Relaxed structures from a DFT study of these cases:
- tetrakis(dimethylamido)titanium adsorbed on bare W(110)
- the reaction Ti(NMe2)4 → C8H23N4Ti* + H* (by C-H scission; Ti(NMe2)4 = tetrakis(dimethylamido)titanium) on bare W(110)
- the reaction Ti(NMe2)4 → Ti(NMe2)3* + NMe2* (Ti(NMe2)4 = tetrakis(dimethylamido)titanium) on bare W(110)

They can include metastable forms and reference structures, such as a clean host or a free molecule. Learned potentials proposed many of the starting structures, and made any amorphous part.

A slab (C8H24N4TiW64), relaxed in r2SCAN+rVV10 with the first 32 atoms held:
101
Lattice="10.9511 0 0 -3.6504 10.3248 0 0 0 27.5" pbc="T T F"
W 0.913 1.291 6
W 3.65 1.291 6
W 6.388 1.291 6
W 9.126 1.291 6
W 0 3.872 6
W 2.738 3.872 6
W 5.476 3.872 6
W 8.213 3.872 6
W -0.913 6.453 6
W 1.825 6.453 6
W 4.563 6.453 6
W 7.301 6.453 6
W -1.825 9.034 6
W 0.913 9.034 6
W 3.65 9.034 6
W 6.388 9.034 6
W 0 0 8.235
W 2.738 0 8.235
W 5.476 0 8.235
W 8.213 0 8.235
W -0.913 2.581 8.235
W 1.825 2.581 8.235
W 4.563 2.581 8.235
W 7.301 2.581 8.235
W -1.825 5.162 8.235
W 0.913 5.162 8.235
W 3.65 5.162 8.235
W 6.388 5.162 8.235
W -2.738 7.744 8.235
W 0 7.744 8.235
W 2.738 7.744 8.235
W 5.476 7.744 8.235
W 0.929 1.277 10.485
W 3.629 1.306 10.49
W 6.367 1.302 10.483
W 9.121 1.291 10.463
W 0.018 3.859 10.483
W 2.755 3.861 10.485
W 5.476 3.872 10.47
W 8.219 3.868 10.473
W -0.908 6.448 10.472
W 1.823 6.458 10.463
W 4.563 6.458 10.471
W 7.301 6.453 10.476
W -1.825 9.034 10.47
W 0.895 9.05 10.483
W 3.648 9.036 10.466
W 6.383 9.033 10.472
W 5.469 0.005 12.604
W 7.316 2.585 12.619
W 10.008 2.576 12.628
W 0.908 5.192 12.629
W 3.669 5.2 12.595
W 6.403 5.17 12.616
W 9.123 5.164 12.637
W 0.003 7.729 12.619
W 5.469 7.749 12.64
W 8.211 7.726 12.616
W 2.745 7.764 12.622
W 4.546 10.311 12.623
W 7.271 10.295 12.595
W 1.837 2.572 12.777
W 4.57 2.612 12.812
W -0.94 10.308 12.811
H -0.782 2.983 14.808
H 0.579 4.906 14.798
N 1.347 2.92 14.928
N 4.891 2.642 15.03
N -0.863 9.992 15.03
H 6.997 2.374 15.127
H 2.345 4.785 15.15
H 0.084 8.09 15.112
H -0.079 1.358 15.152
Ti 3.054 1.711 15.236
H 6.068 0.881 15.286
C 0.04 2.419 15.34
C 1.383 4.321 15.334
H 4.167 4.634 15.263
H 1.188 9.458 15.282
H -2.982 10.019 15.268
H 5.903 4.455 15.448
H -2.241 8.438 15.441
C 0.189 9.108 15.545
C 6.069 1.939 15.552
C 4.936 3.973 15.659
C -2.103 9.508 15.659
H -0.174 2.614 16.399
H 1.122 4.462 16.391
H 6.144 2.05 16.641
H 0.108 8.99 16.633
H 4.807 3.888 16.747
H -2.063 9.651 16.747
H 4.575 0.614 17.209
N 2.855 1.853 17.185
H 1.199 3.043 17.704
C 3.886 1.115 17.89
C 2.002 2.477 18.165
H 3.453 0.338 18.542
H 4.489 1.775 18.534
H 1.542 1.729 18.832
H 2.568 3.167 18.811

A slab (C8H24N4TiW64), relaxed in r2SCAN+rVV10 with the first 32 atoms held:
101
Lattice="10.9511 0 0 -3.6504 10.3248 0 0 0 27.5" pbc="T T F"
W 0.913 1.291 6
W 3.65 1.291 6
W 6.388 1.291 6
W 9.126 1.291 6
W 0 3.872 6
W 2.738 3.872 6
W 5.476 3.872 6
W 8.213 3.872 6
W -0.913 6.453 6
W 1.825 6.453 6
W 4.563 6.453 6
W 7.301 6.453 6
W -1.825 9.034 6
W 0.913 9.034 6
W 3.65 9.034 6
W 6.388 9.034 6
W 0 0 8.235
W 2.738 0 8.235
W 5.476 0 8.235
W 8.213 0 8.235
W -0.913 2.581 8.235
W 1.825 2.581 8.235
W 4.563 2.581 8.235
W 7.301 2.581 8.235
W -1.825 5.162 8.235
W 0.913 5.162 8.235
W 3.65 5.162 8.235
W 6.388 5.162 8.235
W -2.738 7.744 8.235
W 0 7.744 8.235
W 2.738 7.744 8.235
W 5.476 7.744 8.235
W 0.905 1.293 10.474
W 3.638 1.273 10.452
W 6.382 1.291 10.473
W 9.098 1.31 10.488
W -0.008 3.871 10.473
W 2.74 3.866 10.473
W 5.474 3.87 10.492
W 8.196 3.889 10.484
W 1.852 6.433 10.488
W 4.586 6.442 10.484
W -0.898 6.454 10.462
W 7.302 6.455 10.462
W -1.826 9.033 10.473
W 0.918 9.028 10.474
W 3.652 9.026 10.473
W 6.384 9.048 10.462
W -0.004 0.016 12.636
W 2.746 0.011 12.627
W 4.538 2.546 12.607
W 1.81 2.572 12.623
W 10.018 2.574 12.63
W -1.779 5.164 12.63
W 0.898 5.153 12.616
W 0.016 7.745 12.636
W 2.738 7.722 12.63
W -2.706 7.788 12.562
W 5.461 7.787 12.63
W 1.822 10.307 12.622
W 4.559 10.308 12.616
W 6.426 5.216 12.728
W 7.237 2.551 12.855
W 3.643 5.092 12.855
H 8.672 4.79 14.821
H 5.277 7.193 14.819
N 6.724 5.638 14.912
N 7.054 2.306 14.986
N 3.471 4.839 14.986
H 5.357 1.022 15.139
H 2.819 2.813 15.137
Ti 5.539 3.963 15.07
H 8.621 6.533 15.215
H 6.937 7.724 15.215
H 6.928 0.2 15.264
H 1.525 4.024 15.265
H 9.004 3.102 15.363
C 8.117 5.571 15.37
H 3.576 6.942 15.363
C 6.197 6.93 15.369
C 6.378 1.116 15.533
C 2.572 3.808 15.532
H 8.774 1.437 15.843
C 8.282 2.417 15.8
C 3.168 6.034 15.799
H 2.081 6.174 15.843
H 8.214 5.304 16.43
H 5.911 6.932 16.429
H 6.335 1.167 16.625
H 2.635 3.781 16.625
H 8.04 2.739 16.822
H 3.552 5.913 16.822
H 4.254 2.15 16.988
N 5.48 3.881 17.053
C 4.731 2.823 17.704
H 6.646 5.529 17.656
C 6.067 4.712 18.077
H 5.379 2.211 18.351
H 3.938 3.231 18.351
H 6.737 4.132 18.733
H 5.297 5.151 18.732

A slab (C8H24N4TiW64), relaxed in r2SCAN+rVV10 with the first 32 atoms held:
101
Lattice="10.9511 0 0 -3.6504 10.3248 0 0 0 27.5" pbc="T T F"
W 0.913 1.291 6
W 3.65 1.291 6
W 6.388 1.291 6
W 9.126 1.291 6
W 0 3.872 6
W 2.738 3.872 6
W 5.476 3.872 6
W 8.213 3.872 6
W -0.913 6.453 6
W 1.825 6.453 6
W 4.563 6.453 6
W 7.301 6.453 6
W -1.825 9.034 6
W 0.913 9.034 6
W 3.65 9.034 6
W 6.388 9.034 6
W 0 0 8.235
W 2.738 0 8.235
W 5.476 0 8.235
W 8.213 0 8.235
W -0.913 2.581 8.235
W 1.825 2.581 8.235
W 4.563 2.581 8.235
W 7.301 2.581 8.235
W -1.825 5.162 8.235
W 0.913 5.162 8.235
W 3.65 5.162 8.235
W 6.388 5.162 8.235
W -2.738 7.744 8.235
W 0 7.744 8.235
W 2.738 7.744 8.235
W 5.476 7.744 8.235
W 0.909 1.295 10.471
W 3.651 1.29 10.477
W 6.392 1.286 10.471
W 9.126 1.291 10.492
W 0.005 3.878 10.453
W 2.747 3.871 10.475
W 5.501 3.854 10.501
W 8.219 3.872 10.469
W 4.565 6.444 10.473
W -0.915 6.462 10.473
W 1.825 6.453 10.481
W 7.301 6.453 10.478
W 0.903 9.035 10.476
W 3.645 9.027 10.453
W 6.383 9.034 10.47
W -1.851 9.052 10.501
W 2.744 0.005 12.635
W -0.881 2.621 12.615
W 1.834 2.591 12.616
W 4.558 2.577 12.634
W -1.823 5.175 12.614
W 0.909 5.159 12.621
W 3.653 5.163 12.648
W 6.391 5.169 12.633
W -0.003 7.743 12.648
W 2.742 7.747 12.621
W 5.474 7.73 12.614
W 8.21 7.736 12.633
W 1.817 10.315 12.616
W 4.532 10.285 12.616
W 10.898 0.033 12.863
W 7.354 2.549 12.864
N 7.213 2.591 14.979
N -3.558 10.311 14.978
H 2.215 0.09 15.139
H 5.944 0.905 15.247
Ti 9.131 1.291 15.231
H 1.368 1.667 15.248
H 5.092 2.48 15.156
H -0.751 4.31 15.233
H 4.396 8.614 15.235
H 8.155 4.468 15.294
H 6.444 8.438 15.294
H 6.388 4.493 15.429
H -2.74 8.404 15.419
C 1.309 0.612 15.517
C 6.002 1.959 15.524
C 7.297 3.901 15.642
C 7.307 9 15.639
C -0.464 3.915 16.209
C 4.117 9.005 16.214
H 0.634 3.975 16.259
H 3.018 8.951 16.27
N 8.227 0.04 16.392
N 10.038 2.551 16.38
H 1.345 0.517 16.609
H 5.976 2.045 16.617
H 7.371 3.778 16.732
H 7.24 9.12 16.729
H -0.871 4.57 16.994
H 4.523 8.342 16.994
C 7.8 0.508 17.701
C -0.472 2.076 17.683
H 6.727 0.324 17.843
H 10.305 1.007 17.808
H 7.976 1.576 17.829
H 0.602 2.261 17.814
H 9.959 2.606 18.495
H 4.677 10.298 18.506

A slab (C8H24N4TiW64), relaxed in r2SCAN+rVV10 with the first 32 atoms held:
101
Lattice="10.9511 0 0 -3.6504 10.3248 0 0 0 27.5" pbc="T T F"
W 0.913 1.291 6
W 3.65 1.291 6
W 6.388 1.291 6
W 9.126 1.291 6
W 0 3.872 6
W 2.738 3.872 6
W 5.476 3.872 6
W 8.213 3.872 6
W -0.913 6.453 6
W 1.825 6.453 6
W 4.563 6.453 6
W 7.301 6.453 6
W -1.825 9.034 6
W 0.913 9.034 6
W 3.65 9.034 6
W 6.388 9.034 6
W 0 0 8.235
W 2.738 0 8.235
W 5.476 0 8.235
W 8.213 0 8.235
W -0.913 2.581 8.235
W 1.825 2.581 8.235
W 4.563 2.581 8.235
W 7.301 2.581 8.235
W -1.825 5.162 8.235
W 0.913 5.162 8.235
W 3.65 5.162 8.235
W 6.388 5.162 8.235
W -2.738 7.744 8.235
W 0 7.744 8.235
W 2.738 7.744 8.235
W 5.476 7.744 8.235
W 0.912 1.29 10.47
W 3.634 1.306 10.484
W 6.386 1.291 10.466
W 9.122 1.29 10.471
W 0.017 3.861 10.487
W 2.714 3.886 10.492
W 5.455 3.883 10.482
W 8.207 3.872 10.461
W -0.895 6.441 10.482
W 1.844 6.443 10.485
W 7.307 6.449 10.472
W 4.563 6.453 10.47
W -1.822 9.03 10.471
W 0.91 9.037 10.466
W 3.649 9.04 10.472
W 6.388 9.034 10.477
W 5.479 0.016 12.631
W 8.206 0.004 12.641
W 4.559 2.58 12.603
W 7.287 2.562 12.617
W 10.016 2.551 12.594
W 6.401 5.162 12.623
W 9.098 5.162 12.63
W -2.735 7.75 12.636
W -0.003 7.779 12.621
W 2.745 7.781 12.602
W 5.489 7.755 12.611
W -0.91 10.308 12.615
W 7.302 10.312 12.619
W 1.809 2.564 12.819
W 0.92 5.165 12.782
W 3.651 5.193 12.797
H -1.703 5.558 14.71
N 0.421 5.448 14.939
N 1.961 2.271 15.023
H 6.119 5.125 14.953
N 3.996 5.262 15.041
H -1.045 3.902 15.098
H -0.308 7.44 15.072
H 4.059 1.982 15.244
Ti 2.161 4.299 15.235
H 3.239 7.251 15.221
H 5.294 3.577 15.251
C -0.913 4.966 15.275
H 1.443 7.275 15.308
H 3.103 0.521 15.402
H 0.678 0.635 15.408
H -0.14 2.19 15.359
H 4.98 7.109 15.37
C 5.252 4.642 15.467
C 0.492 6.798 15.509
C 3.114 1.599 15.637
C 4.027 6.616 15.622
C 0.777 1.697 15.68
H -1.19 5.197 16.311
H 5.449 4.811 16.534
H 0.319 6.775 16.593
H 3.092 1.721 16.728
H 3.932 6.577 16.715
H 0.87 1.774 16.77
N 1.999 4.316 17.212
H -0.071 3.909 17.336
H 4.059 4.438 17.652
C 0.774 4.165 17.97
C 3.096 4.393 18.153
H 0.52 5.081 18.528
H 0.868 3.362 18.718
H 3.113 3.515 18.818
H 3.013 5.278 18.806

A slab (C8H24N4TiW64), relaxed in r2SCAN+rVV10 with the first 32 atoms held:
101
Lattice="10.9511 0 0 -3.6504 10.3248 0 0 0 27.5" pbc="T T F"
W 0.913 1.291 6
W 3.65 1.291 6
W 6.388 1.291 6
W 9.126 1.291 6
W 0 3.872 6
W 2.738 3.872 6
W 5.476 3.872 6
W 8.213 3.872 6
W -0.913 6.453 6
W 1.825 6.453 6
W 4.563 6.453 6
W 7.301 6.453 6
W -1.825 9.034 6
W 0.913 9.034 6
W 3.65 9.034 6
W 6.388 9.034 6
W 0 0 8.235
W 2.738 0 8.235
W 5.476 0 8.235
W 8.213 0 8.235
W -0.913 2.581 8.235
W 1.825 2.581 8.235
W 4.563 2.581 8.235
W 7.301 2.581 8.235
W -1.825 5.162 8.235
W 0.913 5.162 8.235
W 3.65 5.162 8.235
W 6.388 5.162 8.235
W -2.738 7.744 8.235
W 0 7.744 8.235
W 2.738 7.744 8.235
W 5.476 7.744 8.235
W 0.936 1.274 10.489
W 3.638 1.308 10.497
W 6.373 1.298 10.48
W 9.132 1.29 10.47
W 0.018 3.855 10.473
W 2.759 3.862 10.495
W 5.473 3.877 10.479
W 8.215 3.872 10.467
W -0.914 6.454 10.463
W 1.826 6.455 10.468
W 4.566 6.454 10.475
W 7.295 6.451 10.477
W -1.824 9.033 10.473
W 0.896 9.046 10.484
W 3.656 9.027 10.467
W 6.387 9.033 10.477
W 7.324 2.595 12.612
W 10.039 2.573 12.638
W 0.876 5.192 12.605
W 6.379 5.156 12.625
W 9.117 5.157 12.627
W 0.009 7.714 12.634
W 5.471 7.739 12.647
W 8.206 7.717 12.608
W 2.748 7.761 12.612
W 1.823 10.314 12.606
W 4.57 10.301 12.645
W 7.303 10.298 12.615
W 3.657 5.156 12.663
W 1.837 2.565 12.8
W 4.634 2.566 12.81
W -0.917 10.304 12.788
H 8.575 1.662 13.716
C 1.986 4.363 14.405
H 1.157 5.063 14.724
H 2.911 4.798 14.845
N 1.691 3.018 14.89
N 5.082 2.414 15.013
H -0.404 7.978 15.02
N -0.982 10.022 15.038
H 0.587 0.135 15.139
H 5.816 0.413 15.106
H -0.384 3.378 15.114
Ti 3.197 1.677 15.215
H -2.652 8.758 15.378
H 0.919 9.117 15.372
H 7.009 1.643 15.47
H 6.38 4.024 15.451
H 4.676 4.446 15.512
C -0.139 8.931 15.535
C 5.95 1.384 15.598
C -2.325 9.785 15.591
C 0.461 2.952 15.683
C 5.386 3.655 15.743
H 0.228 1.92 15.928
H 0.564 3.52 16.612
H -0.325 8.74 16.601
H 5.747 1.276 16.673
H -2.334 9.939 16.68
H 5.376 3.469 16.823
H 2.638 4.045 17.135
N 3.089 1.988 17.16
H 3.73 0.041 17.659
C 2.823 3.234 17.841
C 3.449 0.981 18.135
H 1.952 3.158 18.511
H 3.675 3.536 18.471
H 2.618 0.77 18.828
H 4.302 1.302 18.755
